Relaxed structures from a DFT study of Y on Ga's site at the coherent twin boundary on (111) in GaAs (F-43m); a rotation twin

They can include metastable forms, forms that only their symmetry keeps from distorting, and reference structures, such as a clean host or a free molecule. Many lattices were held, and may come from another functional. Learned potentials proposed many of the starting structures, and made any amorphous part.

A periodic cell with the fault and a point defect at one site (120 As, 119 Ga and 1 Y atoms), relaxed in r2SCAN:
240
Lattice="12.0318 -6.9465 0 0 13.8931 0 0 0 32.7749" pbc="T T T"
As 6.012 -3.472 2.431
As 9.996 -3.455 2.385
As 0.003 0 2.433
As 4.013 -0.001 2.433
As 8.018 0.003 2.432
As 2.007 3.473 2.433
As 6.05 3.492 2.385
As 10.033 3.476 2.432
As 0.001 6.94 2.432
As 4.012 6.939 2.432
As 8.028 6.949 2.432
As 2.007 10.381 2.385
Ga 8.017 -4.628 3.247
Ga 11.989 -4.605 3.195
Ga 10.022 -1.154 3.247
Ga 4.057 2.341 3.196
Ga 8.029 2.318 3.247
Ga 6.024 5.792 3.248
Ga 0.001 9.255 3.247
Ga 4.013 9.255 3.247
Ga 2.008 12.683 3.195
Ga 6.016 -1.158 3.259
Ga 2.006 5.787 3.259
Ga 10.031 5.79 3.259
As 11.834 -4.516 5.622
As 4.213 2.43 5.623
As 2.008 12.504 5.622
As 6.01 -1.154 5.717
As 9.993 -1.127 5.705
As 8.068 2.33 5.705
As 12.025 2.269 5.705
As 2.007 5.778 5.718
As 6.053 5.819 5.705
As 10.037 5.793 5.717
As 4.023 9.214 5.705
As 7.979 9.277 5.705
Ga 8.014 -2.311 6.538
Ga 11.986 -2.265 6.532
Ga 6.086 1.173 6.532
Ga 10.029 1.157 6.542
Ga 8.033 4.636 6.538
Ga 12.015 4.564 6.531
Ga 4.061 4.681 6.532
Ga 2.008 8.093 6.538
Ga 6.018 8.103 6.543
Ga 9.961 8.12 6.531
Ga 4.033 11.509 6.531
Y 2.008 1.157 6.568
As 10.029 -5.784 9.009
As 8.024 -2.317 9.008
As 12.029 -2.318 9.009
As 6.019 1.161 9.009
As 10.028 1.157 9.012
As 4.017 4.629 9.009
As 8.023 4.63 9.008
As 2.007 8.104 9.008
As 6.018 8.104 9.012
As 0.006 11.574 9.009
As 4.009 11.573 9.008
As 2.008 1.157 9.279
Ga 8.022 -4.631 9.834
Ga 6.018 -1.159 9.826
Ga 10.027 -1.158 9.835
Ga 8.024 2.316 9.834
Ga 2.007 5.788 9.826
Ga 6.019 5.789 9.834
Ga 10.029 5.788 9.826
Ga 0.001 9.26 9.834
Ga 4.012 9.259 9.834
Ga 12 -4.612 9.904
Ga 4.047 2.334 9.903
Ga 2.008 12.695 9.903
As 8.022 -4.628 12.29
As 12.007 -4.615 12.344
As 6.017 -1.158 12.283
As 10.025 -1.158 12.29
As 4.04 2.331 12.343
As 8.025 2.319 12.29
As 2.007 5.787 12.283
As 6.022 5.788 12.29
As 10.03 5.789 12.282
As 0.004 9.258 12.29
As 4.011 9.258 12.29
As 2.008 12.703 12.343
Ga 6.015 -3.474 13.104
Ga 10.007 -3.461 13.14
Ga 4.016 -0.003 13.115
Ga 8.021 0.002 13.103
Ga 2.007 3.477 13.115
Ga 6.039 3.485 13.139
Ga 10.032 3.473 13.103
Ga 0.001 6.943 13.104
Ga 4.014 6.943 13.103
Ga 8.025 6.949 13.103
Ga 12.03 6.944 13.114
Ga 2.008 10.394 13.139
As 6.016 -3.472 15.56
As 10.017 -3.467 15.586
As 4.014 -0.001 15.569
As 8.021 0.001 15.56
As 2.006 3.476 15.569
As 6.027 3.479 15.586
As 10.028 3.474 15.56
As 0.002 6.945 15.56
As 4.012 6.945 15.56
As 8.024 6.947 15.56
As 12.03 6.945 15.568
As 2.006 10.408 15.586
Ga 10.025 -5.789 16.384
Ga 8.013 -2.31 16.39
Ga 2.006 1.157 16.38
Ga 6.019 1.158 16.384
Ga 10.027 1.158 16.376
Ga -0.001 4.633 16.384
Ga 4.013 4.633 16.384
Ga 8.03 4.636 16.39
Ga 2.007 8.093 16.39
Ga 6.017 8.104 16.376
Ga -0.001 11.575 16.384
Ga 4.012 11.575 16.384
As 10.025 -5.789 18.837
As 4.01 -2.315 18.837
As 8.016 -2.313 18.841
As 2.005 1.158 18.834
As 6.015 1.157 18.837
As 10.025 1.158 18.831
As 0 4.632 18.837
As 4.009 4.632 18.837
As 8.025 4.634 18.841
As 12.03 4.631 18.837
As 2.005 8.1 18.841
As 6.015 8.104 18.831
Ga 8.019 -4.631 19.65
Ga 12.03 -4.631 19.65
Ga 6.013 -1.157 19.657
Ga 10.025 -1.157 19.65
Ga 4.01 2.316 19.65
Ga 8.021 2.316 19.651
Ga 12.03 2.314 19.65
Ga 2.004 5.787 19.657
Ga 6.015 5.79 19.651
Ga 10.027 5.79 19.657
Ga 4.01 9.261 19.65
Ga 2.004 12.735 19.65
As 8.019 -4.631 22.102
As 12.03 -4.631 22.102
As 2.002 -1.157 22.102
As 6.012 -1.156 22.107
As 10.024 -1.157 22.102
As 4.008 2.316 22.102
As 8.019 2.316 22.103
As 12.029 2.316 22.102
As 2.003 5.788 22.107
As 6.014 5.789 22.102
As 10.025 5.79 22.107
As 4.009 9.263 22.102
Ga 12.03 -6.945 22.925
Ga 10.024 -3.473 22.924
Ga 4.006 0.001 22.925
Ga 8.019 0.001 22.924
Ga 12.029 0.001 22.925
Ga 2.003 3.472 22.925
Ga 6.013 3.474 22.925
Ga 10.024 3.473 22.925
Ga 4.009 6.947 22.924
Ga 8.018 6.947 22.925
Ga 2.003 10.42 22.924
Ga 6.014 10.42 22.924
As 6.014 -3.473 25.39
As 10.024 -3.473 25.392
As -0.001 0.002 25.391
As 4.006 0.002 25.39
As 8.019 0.001 25.39
As 12.029 0.002 25.39
As 2.003 3.472 25.39
As 6.013 3.474 25.392
As 10.023 3.474 25.391
As 4.008 6.948 25.39
As 8.018 6.947 25.39
As 2.003 10.422 25.392
Ga 8.019 -4.63 26.209
Ga 12.03 -4.63 26.211
Ga 2.003 -1.156 26.211
Ga 6.012 -1.156 26.203
Ga 10.025 -1.156 26.209
Ga 4.008 2.316 26.211
Ga 8.019 2.316 26.21
Ga 12.029 2.317 26.209
Ga 2.003 5.788 26.203
Ga 6.013 5.79 26.209
Ga 10.026 5.791 26.203
Ga 4.009 9.264 26.209
As 8.019 -4.631 28.661
As 12.03 -4.631 28.662
As 2.004 -1.157 28.663
As 6.01 -1.155 28.652
As 10.024 -1.157 28.661
As 4.008 2.315 28.663
As 8.02 2.316 28.661
As 12.03 2.316 28.661
As 2.004 5.784 28.652
As 6.015 5.79 28.661
As 10.029 5.792 28.652
As 4.009 9.262 28.661
Ga 10.025 -5.789 29.475
Ga 4.01 -2.315 29.475
Ga 8.013 -2.311 29.466
Ga 2.003 1.158 29.482
Ga 6.014 1.158 29.475
Ga 10.025 1.158 29.479
Ga -0.001 4.632 29.474
Ga 4.008 4.632 29.475
Ga 8.027 4.636 29.467
Ga 12.03 4.632 29.475
Ga 2.004 8.097 29.466
Ga 6.015 8.105 29.48
As 10.027 -5.788 31.928
As 8.006 -2.307 31.915
As 12.03 -2.317 31.927
As 2.006 1.157 31.938
As 6.015 1.159 31.928
As 10.026 1.158 31.935
As 4.012 4.629 31.928
As 8.037 4.64 31.916
As 2.006 8.086 31.916
As 6.016 8.104 31.936
As 0.002 11.577 31.928
As 4.009 11.577 31.928
Ga 6.012 -3.472 32.749
Ga 10.008 -3.463 32.717
Ga 6.034 3.484 32.717
Ga -0.001 6.942 32.749
Ga 2.005 10.398 32.718
Ga -0.001 -0.001 32.752
Ga 4.013 -0.001 32.752
Ga 8.018 0.003 32.75
Ga 2.005 3.475 32.752
Ga 10.032 3.475 32.75
Ga 4.012 6.942 32.75
Ga 8.025 6.95 32.75

A periodic cell with the fault and a point defect at one site (120 As, 119 Ga and 1 Y atoms), relaxed in r2SCAN:
240
Lattice="12.0318 -6.9465 0 0 13.8931 0 0 0 32.7749" pbc="T T T"
As 10.02 -3.468 2.423
As 0.002 0.001 2.431
As 4.011 0.005 2.443
As 8.021 0.001 2.431
As 12.024 0.003 2.423
As 2.01 3.471 2.443
As 6.012 3.471 2.443
As 10.034 3.479 2.423
As 4.011 6.945 2.431
As 8.03 6.95 2.423
As 2.007 10.411 2.423
As 6.015 10.411 2.423
Ga 8.022 -4.631 3.246
Ga 12.022 -4.625 3.235
Ga 6.017 -1.17 3.235
Ga 8.033 2.322 3.235
Ga 1.996 5.795 3.235
Ga 6.028 5.795 3.235
Ga 0.001 9.262 3.246
Ga 2.006 12.723 3.235
Ga 10.025 -1.156 3.251
Ga 4.012 2.316 3.291
Ga 10.031 5.791 3.251
Ga 4.012 9.259 3.251
As 8.022 -4.631 5.699
As 12.009 -4.619 5.683
As 6.018 -1.184 5.683
As 10.024 -1.156 5.707
As 8.045 2.327 5.683
As 1.984 5.803 5.683
As 6.038 5.803 5.683
As 10.03 5.79 5.707
As 0 9.262 5.699
As 4.011 9.258 5.707
As 2.004 12.709 5.682
As 4.011 2.315 5.765
Ga 8.025 -2.323 6.532
Ga 12.029 -2.313 6.532
Ga 1.95 1.125 6.484
Ga 6.073 1.125 6.484
Ga 10.035 1.159 6.532
Ga 8.026 4.633 6.532
Ga 12.03 4.624 6.532
Ga 4.011 4.696 6.485
Ga 2.001 8.111 6.532
Ga 6.021 8.111 6.532
Ga 10.02 8.105 6.532
Ga 4.011 11.573 6.531
As 1.757 1.014 8.913
As 6.264 1.014 8.914
As 4.01 4.917 8.914
As 8.058 -2.354 9.002
As 4.011 -2.309 9.002
As 10.077 1.145 9.003
As 0.006 4.627 9.003
As 8.016 4.628 9.003
As 11.995 4.593 9.002
As 9.976 8.091 9.002
As 1.991 8.155 9.002
As 6.03 8.154 9.003
Y 4.01 2.315 9.697
Ga 8.021 -4.631 9.842
Ga 11.951 -4.638 9.829
Ga 6.062 -1.226 9.829
Ga 10.034 -1.162 9.827
Ga 8.102 2.309 9.83
Ga 10.019 5.784 9.828
Ga 1.97 5.862 9.83
Ga 6.051 5.862 9.829
Ga 0 9.262 9.842
Ga 4.01 9.27 9.827
Ga 1.959 12.668 9.829
As 8.021 -4.631 12.295
As 12.03 -4.631 12.287
As 6.016 -1.16 12.287
As 10.03 -1.16 12.283
As 8.023 2.316 12.287
As 2.004 5.79 12.287
As 6.018 5.79 12.287
As 10.024 5.787 12.284
As 0 9.262 12.295
As 4.011 9.265 12.283
As 2.005 12.733 12.287
As 4.011 2.315 12.443
Ga 6.015 -3.473 13.11
Ga 10.027 -3.474 13.11
Ga 4.01 -0.018 13.15
Ga 8.024 -0.002 13.101
Ga 10.026 3.473 13.11
Ga 0 6.945 13.11
Ga 4.01 6.95 13.101
Ga 8.021 6.946 13.11
Ga 12.029 6.944 13.101
Ga 2.005 10.42 13.11
Ga 1.99 3.481 13.15
Ga 6.031 3.482 13.15
As 10.024 -3.471 15.566
As 0 0 15.558
As 4.01 -0.022 15.595
As 8.021 0 15.558
As 12.028 0 15.566
As 1.986 3.484 15.595
As 6.035 3.484 15.595
As 10.028 3.476 15.566
As 4.01 6.946 15.558
As 8.024 6.946 15.566
As 2.006 10.416 15.566
As 6.014 10.416 15.566
Ga 10.028 -5.787 16.38
Ga 8.017 -2.315 16.38
Ga 12.017 -2.308 16.403
Ga 2.002 1.156 16.383
Ga 6.018 1.156 16.383
Ga 10.024 1.159 16.38
Ga 4.01 4.633 16.383
Ga 8.035 4.639 16.403
Ga 2.004 8.101 16.38
Ga 6.016 8.101 16.38
Ga 0.002 11.578 16.38
Ga 4.01 11.561 16.403
As 10.027 -5.788 18.836
As 8.019 -2.315 18.836
As 2.003 1.157 18.838
As 6.017 1.157 18.838
As 10.025 1.158 18.836
As 4.01 4.632 18.838
As 2.005 8.103 18.836
As 6.015 8.102 18.836
As 0.001 11.577 18.836
As 12.024 -2.312 18.852
As 8.027 4.634 18.852
As 4.01 11.569 18.852
Ga 8.02 -4.631 19.652
Ga 12.03 -4.632 19.656
Ga 6.016 -1.159 19.656
Ga 10.019 -1.155 19.66
Ga 4.01 2.315 19.652
Ga 8.021 2.315 19.656
Ga 2.004 5.789 19.656
Ga 6.015 5.789 19.656
Ga 10.032 5.792 19.66
Ga -0.001 9.261 19.652
Ga 4.01 9.255 19.66
Ga 2.004 12.734 19.656
As 8.02 -4.631 22.105
As 12.031 -4.632 22.108
As 2.004 -1.158 22.108
As 6.016 -1.158 22.108
As 10.023 -1.157 22.111
As 4.01 2.315 22.105
As 8.021 2.315 22.108
As 2.005 5.789 22.108
As 6.015 5.789 22.108
As 10.028 5.79 22.111
As -0.001 9.261 22.105
As 4.01 9.259 22.111
Ga 6.015 -3.474 22.929
Ga 10.025 -3.474 22.929
Ga 0 0 22.933
Ga 4.009 0 22.928
Ga 8.019 0 22.933
Ga 12.03 0 22.929
Ga 2.004 3.472 22.928
Ga 6.015 3.473 22.928
Ga 10.026 3.473 22.929
Ga 4.01 6.944 22.933
Ga 8.02 6.946 22.929
Ga 2.004 10.419 22.929
As 6.016 -3.473 25.396
As 10.027 -3.474 25.396
As 0 0 25.399
As 4.01 0.001 25.395
As 8.021 0 25.399
As 2.006 3.473 25.395
As 6.015 3.473 25.396
As 10.026 3.473 25.396
As 0 6.947 25.397
As 4.01 6.946 25.399
As 8.021 6.947 25.396
As 2.005 10.42 25.396
Ga 8.021 -4.631 26.214
Ga 2.006 -1.157 26.214
Ga 6.015 -1.157 26.215
Ga 10.028 -1.158 26.215
Ga 0.001 2.316 26.214
Ga 4.011 2.316 26.215
Ga 8.021 2.316 26.215
Ga 2.005 5.788 26.214
Ga 6.016 5.788 26.215
Ga 10.026 5.789 26.215
Ga 0 9.262 26.214
Ga 4.011 9.263 26.215
As 8.022 -4.631 28.666
As 2.007 -1.157 28.666
As 6.015 -1.156 28.666
As 10.028 -1.159 28.667
As 0.002 2.316 28.666
As 4.011 2.316 28.667
As 8.02 2.316 28.666
As 2.006 5.787 28.666
As 6.016 5.788 28.667
As 10.025 5.788 28.667
As 0 9.262 28.666
As 4.011 9.264 28.667
Ga 10.028 -5.788 29.479
Ga 4.011 -2.314 29.485
Ga 8.021 -2.315 29.479
Ga 2.006 1.158 29.484
Ga 6.016 1.159 29.484
Ga 10.026 1.158 29.48
Ga 0.002 4.631 29.485
Ga 4.011 4.631 29.484
Ga 8.02 4.63 29.485
Ga 2.006 8.103 29.479
Ga 6.016 8.104 29.48
Ga 0.001 11.579 29.479
As 10.029 -5.787 31.932
As 4.011 -2.312 31.939
As 8.019 -2.314 31.932
As 2.006 1.158 31.939
As 6.016 1.158 31.939
As 10.025 1.16 31.932
As 0.003 4.63 31.94
As 4.011 4.63 31.939
As 8.019 4.63 31.939
As 2.006 8.101 31.932
As 6.017 8.102 31.932
As 0.003 11.579 31.932
Ga 10.024 -3.47 32.746
Ga 12.029 0.002 32.746
Ga 10.03 3.476 32.746
Ga 8.026 6.948 32.746
Ga 2.007 10.416 32.746
Ga 6.016 10.416 32.746
Ga 0.001 0 32.753
Ga 4.012 0.005 32.761
Ga 8.022 0 32.753
Ga 2.01 3.471 32.76
Ga 6.013 3.472 32.761
Ga 4.011 6.947 32.752

A periodic cell with the fault and a point defect at one site (120 As, 119 Ga and 1 Y atoms), relaxed in r2SCAN:
240
Lattice="12.0318 -6.9465 0 0 13.8931 0 0 0 32.7749" pbc="T T T"
As 4.012 -0.241 2.345
As 1.799 3.595 2.346
As 6.226 3.595 2.346
As 9.985 -3.459 2.435
As 0.008 0.004 2.442
As 8.018 0.004 2.441
As 11.999 0.03 2.434
As 10.071 3.489 2.434
As 4.012 6.941 2.441
As 8.058 6.976 2.434
As 1.998 10.375 2.435
As 6.027 10.376 2.434
Ga 8.023 -4.631 3.262
Ga 11.966 -4.619 3.255
Ga 6.044 -1.221 3.254
Ga 10.02 -1.152 3.262
Y 4.012 2.316 3.255
Ga 8.091 2.327 3.254
Ga 1.965 5.844 3.255
Ga 6.061 5.843 3.254
Ga 10.037 5.794 3.263
Ga 0.002 9.262 3.262
Ga 4.013 9.254 3.262
Ga 1.982 12.671 3.255
As 8.021 -4.631 5.717
As 2.007 -1.155 5.718
As 6.014 -1.156 5.718
As 10.023 -1.156 5.718
As 0.002 2.317 5.718
As 8.019 2.317 5.718
As 2.005 5.787 5.718
As 6.016 5.787 5.718
As 10.029 5.791 5.719
As 0 9.263 5.717
As 4.01 9.26 5.719
As 4.011 2.317 5.965
Ga 10.028 -5.785 6.543
Ga 8.018 -2.316 6.543
Ga 12.03 -2.313 6.546
Ga 10.026 1.161 6.543
Ga 8.023 4.633 6.546
Ga 2.003 8.103 6.543
Ga 6.019 8.103 6.543
Ga 0.004 11.577 6.543
Ga 4.011 11.576 6.546
Ga 1.978 1.143 6.612
Ga 6.045 1.142 6.612
Ga 4.011 4.665 6.612
As 4.009 -2.313 9.017
As 8.022 -2.318 9.013
As 10.028 1.156 9.013
As 0.001 4.629 9.017
As 8.017 4.629 9.018
As 12.027 4.629 9.013
As 2.003 8.107 9.013
As 6.014 8.107 9.014
As 10.022 8.103 9.013
As 1.981 1.144 9.066
As 6.038 1.144 9.066
As 4.009 4.658 9.066
Ga 10.026 -1.159 9.834
Ga 4.009 2.316 9.828
Ga 12.03 2.315 9.833
Ga 10.023 5.788 9.834
Ga 4.008 9.263 9.834
Ga 8.019 9.261 9.834
Ga 12.014 -4.628 9.855
Ga 6.019 -1.174 9.855
Ga 8.035 2.318 9.856
Ga 1.992 5.801 9.855
Ga 6.024 5.801 9.856
Ga 1.998 12.72 9.855
As 12.023 -4.627 12.303
As 6.013 -1.165 12.303
As 10.023 -1.158 12.288
As 4.008 2.316 12.285
As 8.025 2.319 12.304
As 12.029 2.316 12.288
As 1.997 5.793 12.303
As 6.019 5.793 12.304
As 10.025 5.789 12.288
As 4.008 9.262 12.288
As 8.018 9.262 12.288
As 2.002 12.728 12.303
Ga 10.018 -3.47 13.112
Ga 4.008 0.001 13.107
Ga 8.02 -0.001 13.108
Ga 12.023 0.003 13.112
Ga 2.003 3.473 13.107
Ga 6.012 3.473 13.108
Ga 10.029 3.476 13.113
Ga 4.008 6.948 13.108
Ga 8.024 6.949 13.113
Ga 12.028 6.946 13.108
Ga 2.002 10.414 13.112
Ga 6.013 10.414 13.112
As 10.022 -3.472 15.564
As 4.008 0.001 15.561
As 8.019 0 15.561
As 12.027 0.001 15.564
As 2.003 3.473 15.56
As 6.013 3.473 15.561
As 10.026 3.475 15.565
As 4.008 6.947 15.562
As 8.021 6.948 15.565
As 12.029 6.946 15.562
As 2.003 10.417 15.564
As 6.014 10.417 15.564
Ga 10.025 -5.788 16.38
Ga 8.017 -2.315 16.38
Ga 12.029 -2.315 16.375
Ga 2.002 1.158 16.377
Ga 6.013 1.158 16.377
Ga 10.023 1.158 16.38
Ga 4.008 4.631 16.377
Ga 8.019 4.631 16.376
Ga 12.03 4.632 16.38
Ga 2.002 8.103 16.38
Ga 6.013 8.103 16.38
Ga 4.008 11.577 16.375
As 10.026 -5.789 18.832
As 4.01 -2.316 18.828
As 8.02 -2.315 18.832
As 2.005 1.158 18.83
As 6.015 1.157 18.831
As 10.025 1.158 18.832
As -0.001 4.631 18.828
As 4.01 4.631 18.831
As 8.02 4.631 18.829
As 2.005 8.103 18.832
As 6.015 8.103 18.832
As 0 11.578 18.832
Ga 8.02 -4.631 19.646
Ga 2.005 -1.158 19.646
Ga 6.013 -1.159 19.646
Ga 10.026 -1.158 19.646
Ga -0.001 2.316 19.646
Ga 4.009 2.315 19.646
Ga 8.019 2.316 19.646
Ga 12.031 2.315 19.646
Ga 2.003 5.787 19.646
Ga 6.015 5.787 19.646
Ga 10.025 5.788 19.646
Ga 4.01 9.263 19.646
As 8.022 -4.631 22.097
As 2.008 -1.158 22.097
As 6.015 -1.159 22.097
As 10.028 -1.158 22.098
As 0.001 2.317 22.097
As 4.012 2.315 22.098
As 8.021 2.317 22.097
As 2.005 5.787 22.097
As 6.018 5.786 22.097
As 10.027 5.788 22.098
As 0.001 9.261 22.098
As 4.012 9.262 22.098
Ga 6.017 -3.474 22.92
Ga 10.026 -3.474 22.92
Ga 0.002 0.001 22.912
Ga 4.011 0 22.921
Ga 8.02 0 22.913
Ga 2.006 3.472 22.921
Ga 6.016 3.472 22.922
Ga 10.027 3.472 22.92
Ga 0.001 6.946 22.92
Ga 4.011 6.944 22.913
Ga 8.021 6.947 22.92
Ga 2.005 10.419 22.919
As 6.019 -3.474 25.387
As 10.028 -3.474 25.386
As 0.007 0.002 25.376
As 4.013 0 25.388
As 8.019 0.002 25.377
As 2.009 3.472 25.388
As 6.018 3.472 25.388
As 10.03 3.473 25.386
As 0.002 6.947 25.387
As 4.013 6.941 25.377
As 8.024 6.946 25.386
As 2.008 10.419 25.386
Ga 8.024 -4.631 26.207
Ga 2.007 -1.157 26.202
Ga 6.019 -1.158 26.203
Ga 10.022 -1.154 26.193
Ga 0.003 2.314 26.202
Ga 4.014 2.315 26.21
Ga 8.024 2.314 26.203
Ga 2.009 5.789 26.203
Ga 6.018 5.789 26.203
Ga 10.037 5.793 26.193
Ga 0.003 9.262 26.207
Ga 4.013 9.253 26.193
As 10.012 -1.149 28.641
As 10.046 5.798 28.641
As 4.013 9.243 28.641
As 8.024 -4.632 28.661
As 2.01 -1.158 28.653
As 6.017 -1.158 28.654
As 0.003 2.317 28.654
As 4.013 2.316 28.663
As 8.023 2.318 28.654
As 2.006 5.788 28.654
As 6.02 5.787 28.654
As 0.002 9.262 28.661
Ga 12.015 -2.304 29.442
Ga 8.043 4.643 29.442
Ga 4.013 11.555 29.442
Ga 10.033 -5.785 29.476
Ga 8.019 -2.315 29.475
Ga 2.007 1.157 29.477
Ga 6.02 1.157 29.477
Ga 10.026 1.161 29.475
Ga 4.013 4.633 29.477
Ga 2.007 8.1 29.475
Ga 6.02 8.1 29.475
Ga 0.008 11.579 29.476
As 10.033 -5.785 31.933
As 8.018 -2.314 31.932
As 11.999 -2.296 31.884
As 2.007 1.158 31.933
As 6.018 1.158 31.933
As 10.024 1.162 31.932
As 4.013 4.632 31.933
As 8.057 4.651 31.884
As 2.006 8.099 31.932
As 6.019 8.099 31.933
As 4.012 11.539 31.884
As 0.007 11.58 31.933
Ga 4.013 -0.053 32.694
Ga 12.029 0.003 32.749
Ga 1.962 3.5 32.694
Ga 6.065 3.501 32.694
Ga 10.035 3.477 32.75
Ga 8.029 6.95 32.75
Ga 6.018 10.414 32.749
Ga 10.023 -3.47 32.75
Ga 0.004 0.001 32.758
Ga 8.023 0.001 32.757
Ga 4.013 6.946 32.757
Ga 2.008 10.414 32.75
